Relaxed structures from a DFT study of Cu substituting for Al at the Σ3 (112)[1-10] symmetric tilt grain boundary in CsCl-type IrAl

They can include metastable forms and reference structures, such as a clean host or a free molecule. Learned potentials proposed many of the starting structures, and made any amorphous part.

A slab (Al79CuIr80), relaxed in r2SCAN with the first 24 atoms held:
160
Lattice="8.4672 5.1851 0 -8.4672 5.1851 0 0 0 36.31" pbc="T T F"
Al -0.002 0.932 17.431
Ir -4.236 3.514 17.407
Ir -0.002 3.514 17.407
Ir 4.231 3.514 17.407
Al -4.236 6.117 17.431
Al -0.002 6.117 17.431
Al 4.231 6.117 17.431
Ir -0.002 8.699 17.407
Ir -2.119 1.817 18.763
Ir 2.114 1.817 18.763
Al -6.353 4.407 18.77
Al -2.119 4.407 18.77
Al 2.114 4.407 18.77
Al 6.348 4.407 18.77
Ir -2.119 7.002 18.763
Ir 2.114 7.002 18.763
Al -0.002 0.924 20.101
Ir -4.236 3.503 20.126
Ir -0.002 3.503 20.126
Ir 4.231 3.503 20.126
Al -4.236 6.109 20.101
Al -0.002 6.109 20.101
Al 4.231 6.109 20.101
Ir -0.002 8.688 20.126
Al -6.321 5.992 6.513
Al -2.118 5.995 6.537
Al 2.086 5.992 6.512
Al 6.347 5.968 6.478
Ir -2.121 3.368 6.641
Ir 2.107 3.402 6.655
Ir -2.122 8.602 6.657
Ir 2.12 8.588 6.655
Al -4.232 4.317 7.525
Al -0.012 4.316 7.522
Al 4.228 4.31 7.545
Al -0.006 9.492 7.549
Ir 0.007 1.674 7.668
Ir -4.227 6.865 7.672
Ir -0.009 6.864 7.672
Ir 4.22 6.861 7.668
Al -2.122 2.574 8.919
Al 2.115 2.59 8.924
Al 2.109 7.775 8.925
Ir -6.343 5.194 8.968
Ir -2.122 5.151 8.969
Ir 2.098 5.194 8.968
Ir 6.344 5.187 8.954
Cu -2.12 7.751 8.976
Al -0.007 0.886 10.068
Al -4.211 6.09 10.065
Al -0.033 6.091 10.065
Al 4.229 6.072 10.068
Ir -4.242 3.479 10.157
Ir -0.001 3.479 10.157
Ir 4.206 3.495 10.162
Ir 0.018 8.681 10.163
Al -6.359 4.336 11.347
Al 2.117 4.336 11.347
Al 6.346 4.316 11.323
Ir -2.122 1.741 11.375
Ir 2.111 1.739 11.376
Al -2.121 4.333 11.352
Ir -2.122 6.914 11.403
Ir 2.113 6.924 11.376
Ir -0.009 0.033 12.591
Al -4.239 2.62 12.553
Al -0.003 2.62 12.553
Al 4.231 2.621 12.552
Ir -4.247 5.211 12.589
Ir 0.003 5.211 12.589
Ir 4.232 5.218 12.59
Al -0.006 7.806 12.552
Ir -2.121 3.487 13.8
Ir 2.115 3.486 13.8
Al -6.357 6.077 13.801
Al -2.121 6.079 13.797
Al 2.114 6.077 13.801
Al 6.346 6.077 13.8
Ir -2.121 8.679 13.805
Ir 2.11 8.671 13.8
Ir -0.004 1.771 15.002
Al -4.238 4.364 15.015
Al -0.003 4.364 15.015
Al 4.231 4.363 15.016
Ir -4.238 6.955 15.001
Ir -0.004 6.955 15.001
Ir 4.23 6.956 15.001
Al -0.005 9.549 15.016
Ir -6.354 5.231 16.25
Ir -2.12 5.231 16.247
Ir 2.114 5.231 16.25
Al -2.12 2.633 16.271
Al 2.114 2.633 16.269
Ir 6.347 5.232 16.252
Al -2.12 7.818 16.268
Al 2.114 7.818 16.269
Al -2.119 2.627 21.269
Al 2.114 2.627 21.269
Ir -6.353 5.228 21.279
Ir -2.12 5.228 21.278
Ir 2.114 5.228 21.279
Ir 6.347 5.228 21.279
Al -2.119 7.812 21.268
Al 2.114 7.812 21.269
Ir -0.004 1.754 22.534
Al -4.237 4.35 22.512
Al -0.004 4.35 22.512
Al 4.23 4.35 22.512
Ir -4.237 6.939 22.534
Ir -0.004 6.939 22.534
Ir 4.23 6.939 22.534
Al -0.004 9.535 22.512
Ir -2.121 3.487 23.723
Ir 2.112 3.487 23.723
Al -6.354 6.07 23.748
Al -2.12 6.07 23.748
Al 2.113 6.07 23.748
Al 6.347 6.07 23.748
Ir -2.121 8.672 23.723
Ir 2.112 8.672 23.723
Ir -4.238 5.186 24.944
Ir -0.004 5.186 24.944
Ir 4.229 5.186 24.944
Ir 8.463 5.186 24.944
Al -4.237 2.6 24.966
Al -0.004 2.6 24.966
Al 4.23 2.6 24.966
Al -0.004 7.785 24.966
Ir -2.121 1.741 26.157
Ir 2.113 1.741 26.157
Al -6.354 4.329 26.24
Al -2.12 4.329 26.24
Al 2.113 4.329 26.24
Al 6.347 4.329 26.24
Ir -2.121 6.926 26.157
Ir 2.112 6.926 26.157
Al -0.003 0.839 27.388
Ir -4.237 3.436 27.351
Ir -0.004 3.436 27.351
Ir 4.23 3.436 27.351
Al -4.236 6.024 27.388
Al -0.003 6.024 27.388
Al 4.231 6.024 27.388
Ir -0.004 8.621 27.351
Ir -6.35 5.107 28.639
Ir -2.117 5.107 28.639
Ir 2.117 5.107 28.639
Ir 6.351 5.107 28.639
Al -2.119 2.563 28.804
Al 2.114 2.563 28.804
Al -2.119 7.748 28.804
Al 2.114 7.748 28.804
Ir -0.001 1.634 29.66
Ir -4.234 6.819 29.66
Ir -0.001 6.819 29.66
Ir 4.233 6.819 29.66
Al -4.233 4.229 29.812
Al 0.001 4.229 29.812
Al 4.234 4.229 29.812
Al 0.001 9.414 29.812
